Relaxed structures from a DFT study of HfCl4 adsorbed on diamond(111), with one H on each top C atom

They can include metastable forms and reference structures, such as a clean host or a free molecule. Learned potentials proposed many of the starting structures, and made any amorphous part.

A slab (C96Cl4H32Hf), relaxed in r2SCAN+rVV10 with the first 48 atoms held:
133
Lattice="10.0616 0 0 -5.0308 8.7136 0 0 0 28" pbc="T T F"
H 1.258 0.726 5
H 3.773 0.726 5
H 6.288 0.726 5
H 8.804 0.726 5
H 0 2.905 5
H 2.515 2.905 5
H 5.031 2.905 5
H 7.546 2.905 5
H -1.258 5.083 5
H 1.258 5.083 5
H 3.773 5.083 5
H 6.288 5.083 5
H -2.515 7.261 5
H 0 7.261 5
H 2.515 7.261 5
H 5.031 7.261 5
C 1.258 0.726 6.101
C 3.773 0.726 6.101
C 6.288 0.726 6.101
C 8.804 0.726 6.101
C 0 2.905 6.101
C 2.515 2.905 6.101
C 5.031 2.905 6.101
C 7.546 2.905 6.101
C -1.258 5.083 6.101
C 1.258 5.083 6.101
C 3.773 5.083 6.101
C 6.288 5.083 6.101
C -2.515 7.261 6.101
C 0 7.261 6.101
C 2.515 7.261 6.101
C 5.031 7.261 6.101
C 0 0 6.615
C 2.515 0 6.615
C 5.031 0 6.615
C 7.546 0 6.615
C -1.258 2.178 6.615
C 1.258 2.178 6.615
C 3.773 2.178 6.615
C 6.288 2.178 6.615
C -2.515 4.357 6.615
C 0 4.357 6.615
C 2.515 4.357 6.615
C 5.031 4.357 6.615
C -3.773 6.535 6.615
C -1.258 6.535 6.615
C 1.258 6.535 6.615
C 3.773 6.535 6.615
C 0 0 8.155
C 2.515 0 8.156
C 5.031 0 8.155
C 7.546 0 8.155
C -1.258 2.178 8.155
C 1.258 2.178 8.156
C 3.773 2.178 8.155
C 6.288 2.178 8.156
C -2.515 4.357 8.155
C 0 4.357 8.155
C 2.515 4.357 8.155
C 5.031 4.357 8.155
C -3.773 6.535 8.156
C -1.258 6.535 8.156
C 1.258 6.535 8.155
C 3.773 6.535 8.156
C 0 1.452 8.668
C 2.515 1.452 8.668
C 5.031 1.452 8.668
C 7.546 1.452 8.668
C -1.258 3.63 8.667
C 1.258 3.631 8.668
C 3.773 3.63 8.667
C 6.289 3.631 8.668
C -2.516 5.809 8.668
C 0 5.809 8.668
C 2.515 5.809 8.668
C 5.031 5.809 8.668
C -3.773 7.987 8.668
C -1.258 7.987 8.668
C 1.258 7.988 8.667
C 3.773 7.987 8.668
C 0 1.452 10.215
C 2.516 1.452 10.215
C 5.031 1.452 10.216
C 7.546 1.452 10.216
C -1.258 3.63 10.214
C 1.258 3.63 10.216
C 3.773 3.63 10.214
C 6.289 3.631 10.216
C -2.515 5.809 10.215
C 0 5.809 10.215
C 2.516 5.809 10.216
C 5.031 5.809 10.215
C -3.773 7.987 10.216
C -1.258 7.987 10.215
C 1.258 7.988 10.214
C 3.773 7.987 10.215
C 1.258 0.726 10.703
C 3.773 0.726 10.703
C 6.289 0.726 10.703
C 8.804 0.726 10.703
C -0.001 2.904 10.702
C 2.516 2.904 10.702
C 5.031 2.904 10.703
C 7.546 2.905 10.703
C -1.258 5.082 10.702
C 1.258 5.083 10.7
C 3.774 5.082 10.702
C 6.289 5.083 10.703
C -2.515 7.261 10.703
C 0.001 7.262 10.702
C 2.515 7.262 10.702
C 5.031 7.261 10.703
H 1.258 0.727 11.808
H 3.773 0.725 11.808
H 6.288 0.724 11.807
H 8.805 0.726 11.808
H -0.003 2.904 11.805
H 2.518 2.904 11.806
H 5.029 2.905 11.807
H 7.548 2.905 11.807
H -1.259 5.081 11.806
H 1.258 5.083 11.808
H 3.775 5.08 11.805
H 6.289 5.083 11.808
H -2.514 7.261 11.808
H 0.002 7.264 11.805
H 2.514 7.264 11.806
H 5.03 7.261 11.808
Cl 1.224 2.909 14.53
Cl 3.218 6.124 14.529
Cl -0.565 6.243 14.532
Hf 1.293 5.092 15.26
Cl 1.298 5.091 17.559

A slab (C96Cl4H32Hf), relaxed in r2SCAN+rVV10 with the first 48 atoms held:
133
Lattice="10.0616 0 0 -5.0308 8.7136 0 0 0 28" pbc="T T F"
H 1.258 0.726 5
H 3.773 0.726 5
H 6.288 0.726 5
H 8.804 0.726 5
H 0 2.905 5
H 2.515 2.905 5
H 5.031 2.905 5
H 7.546 2.905 5
H -1.258 5.083 5
H 1.258 5.083 5
H 3.773 5.083 5
H 6.288 5.083 5
H -2.515 7.261 5
H 0 7.261 5
H 2.515 7.261 5
H 5.031 7.261 5
C 1.258 0.726 6.101
C 3.773 0.726 6.101
C 6.288 0.726 6.101
C 8.804 0.726 6.101
C 0 2.905 6.101
C 2.515 2.905 6.101
C 5.031 2.905 6.101
C 7.546 2.905 6.101
C -1.258 5.083 6.101
C 1.258 5.083 6.101
C 3.773 5.083 6.101
C 6.288 5.083 6.101
C -2.515 7.261 6.101
C 0 7.261 6.101
C 2.515 7.261 6.101
C 5.031 7.261 6.101
C 0 0 6.615
C 2.515 0 6.615
C 5.031 0 6.615
C 7.546 0 6.615
C -1.258 2.178 6.615
C 1.258 2.178 6.615
C 3.773 2.178 6.615
C 6.288 2.178 6.615
C -2.515 4.357 6.615
C 0 4.357 6.615
C 2.515 4.357 6.615
C 5.031 4.357 6.615
C -3.773 6.535 6.615
C -1.258 6.535 6.615
C 1.258 6.535 6.615
C 3.773 6.535 6.615
C 0 0 8.155
C 2.515 0 8.155
C 5.031 0 8.155
C 7.546 0 8.156
C -1.258 2.178 8.156
C 1.258 2.178 8.155
C 3.773 2.178 8.155
C 6.288 2.178 8.156
C -2.515 4.357 8.156
C 0 4.357 8.156
C 2.515 4.357 8.156
C 5.031 4.357 8.155
C -3.773 6.535 8.155
C -1.258 6.535 8.155
C 1.258 6.535 8.156
C 3.773 6.535 8.156
C 0 1.452 8.668
C 2.516 1.452 8.667
C 5.031 1.452 8.668
C 7.546 1.452 8.668
C -1.258 3.631 8.668
C 1.258 3.631 8.668
C 3.773 3.631 8.668
C 6.288 3.631 8.668
C -2.515 5.809 8.668
C 0 5.809 8.668
C 2.515 5.809 8.668
C 5.031 5.809 8.668
C -3.773 7.987 8.667
C -1.258 7.987 8.667
C 1.258 7.987 8.668
C 3.773 7.987 8.668
C 0 1.452 10.215
C 2.516 1.452 10.214
C 5.031 1.452 10.215
C 7.546 1.452 10.216
C -1.258 3.631 10.216
C 1.258 3.631 10.215
C 3.773 3.631 10.215
C 6.288 3.63 10.216
C -2.515 5.809 10.215
C 0 5.809 10.215
C 2.515 5.809 10.216
C 5.031 5.809 10.216
C -3.773 7.987 10.214
C -1.258 7.987 10.214
C 1.258 7.987 10.215
C 3.773 7.987 10.215
C 1.258 0.726 10.701
C 3.773 0.725 10.701
C 6.288 0.726 10.703
C 8.804 0.726 10.703
C 0 2.904 10.703
C 2.515 2.905 10.702
C 5.031 2.904 10.703
C 7.546 2.904 10.703
C -1.258 5.083 10.703
C 1.258 5.083 10.703
C 3.773 5.083 10.703
C 6.288 5.083 10.703
C -2.516 7.261 10.701
C 0 7.261 10.702
C 2.515 7.261 10.703
C 5.031 7.261 10.702
H 1.258 0.728 11.805
H 3.775 0.725 11.805
H 6.287 0.726 11.808
H 8.805 0.726 11.807
H 0.001 2.904 11.808
H 2.514 2.905 11.805
H 5.03 2.904 11.807
H 7.546 2.904 11.808
H -1.258 5.084 11.807
H 1.257 5.082 11.807
H 3.773 5.082 11.807
H 6.289 5.084 11.808
H -2.517 7.26 11.805
H 0.001 7.261 11.805
H 2.516 7.262 11.808
H 5.031 7.261 11.806
Cl 3.45 2.012 14.528
Cl -1.277 6.956 14.549
Cl -4.69 8.582 14.544
Hf 2.517 0.044 15.279
Cl 2.516 0.052 17.578

A slab (C96Cl4H32Hf), relaxed in r2SCAN+rVV10 with the first 48 atoms held:
133
Lattice="10.0616 0 0 -5.0308 8.7136 0 0 0 28" pbc="T T F"
H 1.258 0.726 5
H 3.773 0.726 5
H 6.288 0.726 5
H 8.804 0.726 5
H 0 2.905 5
H 2.515 2.905 5
H 5.031 2.905 5
H 7.546 2.905 5
H -1.258 5.083 5
H 1.258 5.083 5
H 3.773 5.083 5
H 6.288 5.083 5
H -2.515 7.261 5
H 0 7.261 5
H 2.515 7.261 5
H 5.031 7.261 5
C 1.258 0.726 6.101
C 3.773 0.726 6.101
C 6.288 0.726 6.101
C 8.804 0.726 6.101
C 0 2.905 6.101
C 2.515 2.905 6.101
C 5.031 2.905 6.101
C 7.546 2.905 6.101
C -1.258 5.083 6.101
C 1.258 5.083 6.101
C 3.773 5.083 6.101
C 6.288 5.083 6.101
C -2.515 7.261 6.101
C 0 7.261 6.101
C 2.515 7.261 6.101
C 5.031 7.261 6.101
C 0 0 6.615
C 2.515 0 6.615
C 5.031 0 6.615
C 7.546 0 6.615
C -1.258 2.178 6.615
C 1.258 2.178 6.615
C 3.773 2.178 6.615
C 6.288 2.178 6.615
C -2.515 4.357 6.615
C 0 4.357 6.615
C 2.515 4.357 6.615
C 5.031 4.357 6.615
C -3.773 6.535 6.615
C -1.258 6.535 6.615
C 1.258 6.535 6.615
C 3.773 6.535 6.615
C 0 0 8.155
C 2.515 0 8.156
C 5.031 0 8.155
C 7.546 0 8.155
C -1.258 2.178 8.155
C 1.258 2.178 8.155
C 3.773 2.178 8.155
C 6.288 2.178 8.155
C -2.515 4.357 8.155
C 0 4.357 8.155
C 2.515 4.357 8.155
C 5.031 4.357 8.155
C -3.773 6.535 8.156
C -1.258 6.535 8.156
C 1.258 6.535 8.155
C 3.773 6.535 8.155
C 0 1.452 8.668
C 2.515 1.452 8.668
C 5.031 1.452 8.668
C 7.546 1.452 8.668
C -1.258 3.631 8.667
C 1.258 3.631 8.667
C 3.773 3.631 8.667
C 6.289 3.631 8.667
C -2.515 5.809 8.668
C 0 5.809 8.668
C 2.515 5.809 8.667
C 5.031 5.809 8.668
C -3.773 7.987 8.668
C -1.258 7.987 8.668
C 1.258 7.987 8.668
C 3.773 7.988 8.667
C 0 1.452 10.215
C 2.515 1.452 10.215
C 5.031 1.452 10.214
C 7.546 1.452 10.216
C -1.258 3.631 10.214
C 1.257 3.63 10.214
C 3.773 3.631 10.214
C 6.289 3.631 10.215
C -2.516 5.809 10.216
C 0 5.809 10.215
C 2.515 5.809 10.214
C 5.031 5.809 10.215
C -3.773 7.987 10.216
C -1.258 7.987 10.216
C 1.258 7.987 10.215
C 3.773 7.988 10.214
C 1.258 0.726 10.703
C 3.773 0.726 10.703
C 6.288 0.726 10.702
C 8.804 0.726 10.702
C -0.001 2.904 10.701
C 2.516 2.905 10.7
C 5.031 2.904 10.701
C 7.546 2.905 10.702
C -1.258 5.083 10.703
C 1.258 5.082 10.701
C 3.773 5.083 10.701
C 6.288 5.083 10.703
C -2.515 7.261 10.703
C 0 7.261 10.703
C 2.516 7.262 10.701
C 5.03 7.261 10.703
H 1.258 0.728 11.807
H 3.774 0.728 11.807
H 6.288 0.726 11.807
H 8.804 0.726 11.807
H -0.002 2.905 11.804
H 2.517 2.903 11.805
H 5.032 2.902 11.803
H 7.546 2.905 11.807
H -1.256 5.082 11.807
H 1.255 5.082 11.805
H 3.775 5.085 11.806
H 6.287 5.082 11.807
H -2.515 7.261 11.808
H 0.002 7.261 11.807
H 2.517 7.263 11.804
H 5.029 7.261 11.807
Cl 1.007 2.739 14.531
Cl 4.636 3.792 14.537
Cl 1.91 6.41 14.518
Hf 2.515 4.317 15.265
Cl 2.508 4.327 17.563

A slab (C96Cl4H32Hf), relaxed in r2SCAN+rVV10 with the first 48 atoms held:
133
Lattice="10.0616 0 0 -5.0308 8.7136 0 0 0 28" pbc="T T F"
H 1.258 0.726 5
H 3.773 0.726 5
H 6.288 0.726 5
H 8.804 0.726 5
H 0 2.905 5
H 2.515 2.905 5
H 5.031 2.905 5
H 7.546 2.905 5
H -1.258 5.083 5
H 1.258 5.083 5
H 3.773 5.083 5
H 6.288 5.083 5
H -2.515 7.261 5
H 0 7.261 5
H 2.515 7.261 5
H 5.031 7.261 5
C 1.258 0.726 6.101
C 3.773 0.726 6.101
C 6.288 0.726 6.101
C 8.804 0.726 6.101
C 0 2.905 6.101
C 2.515 2.905 6.101
C 5.031 2.905 6.101
C 7.546 2.905 6.101
C -1.258 5.083 6.101
C 1.258 5.083 6.101
C 3.773 5.083 6.101
C 6.288 5.083 6.101
C -2.515 7.261 6.101
C 0 7.261 6.101
C 2.515 7.261 6.101
C 5.031 7.261 6.101
C 0 0 6.615
C 2.515 0 6.615
C 5.031 0 6.615
C 7.546 0 6.615
C -1.258 2.178 6.615
C 1.258 2.178 6.615
C 3.773 2.178 6.615
C 6.288 2.178 6.615
C -2.515 4.357 6.615
C 0 4.357 6.615
C 2.515 4.357 6.615
C 5.031 4.357 6.615
C -3.773 6.535 6.615
C -1.258 6.535 6.615
C 1.258 6.535 6.615
C 3.773 6.535 6.615
C 0 0 8.156
C 2.515 0 8.156
C 5.031 0 8.155
C 7.546 0 8.155
C -1.258 2.178 8.155
C 1.258 2.178 8.156
C 3.773 2.178 8.155
C 6.288 2.178 8.155
C -2.515 4.357 8.156
C 0 4.357 8.156
C 2.515 4.357 8.156
C 5.031 4.357 8.156
C -3.773 6.535 8.155
C -1.258 6.535 8.156
C 1.258 6.535 8.155
C 3.773 6.535 8.155
C 0 1.452 8.668
C 2.515 1.452 8.668
C 5.031 1.452 8.668
C 7.546 1.452 8.668
C -1.258 3.63 8.668
C 1.258 3.631 8.668
C 3.773 3.631 8.668
C 6.288 3.631 8.668
C -2.516 5.809 8.668
C 0 5.809 8.668
C 2.515 5.809 8.668
C 5.031 5.809 8.668
C -3.773 7.987 8.668
C -1.258 7.987 8.668
C 1.257 7.987 8.667
C 3.773 7.987 8.668
C 0 1.452 10.216
C 2.515 1.452 10.216
C 5.031 1.452 10.215
C 7.546 1.452 10.214
C -1.258 3.631 10.215
C 1.258 3.631 10.216
C 3.773 3.631 10.216
C 6.289 3.631 10.216
C -2.516 5.809 10.215
C 0 5.809 10.215
C 2.515 5.809 10.215
C 5.031 5.809 10.216
C -3.773 7.987 10.217
C -1.258 7.988 10.216
C 1.258 7.988 10.214
C 3.773 7.988 10.215
C 1.258 0.726 10.704
C 3.773 0.726 10.703
C 6.289 0.727 10.701
C 8.803 0.726 10.703
C 0 2.905 10.703
C 2.515 2.905 10.703
C 5.031 2.904 10.703
C 7.546 2.905 10.703
C -1.258 5.083 10.702
C 1.258 5.083 10.702
C 3.773 5.083 10.703
C 6.288 5.083 10.703
C -2.515 7.261 10.703
C 0 7.262 10.701
C 2.515 7.262 10.701
C 5.03 7.261 10.703
H 1.258 0.726 11.808
H 3.774 0.726 11.807
H 6.29 0.728 11.803
H 8.802 0.726 11.807
H -0.001 2.907 11.808
H 2.516 2.906 11.808
H 5.031 2.904 11.808
H 7.547 2.904 11.807
H -1.26 5.082 11.804
H 1.259 5.081 11.807
H 3.774 5.082 11.806
H 6.289 5.083 11.808
H -2.514 7.26 11.808
H -0.002 7.263 11.807
H 2.516 7.264 11.805
H 5.029 7.261 11.808
Cl 5.66 0.303 14.57
Cl -0.371 5.376 14.554
Cl 3.285 6.319 14.557
Hf 1.184 6.903 15.299
Cl 1.181 6.887 17.598
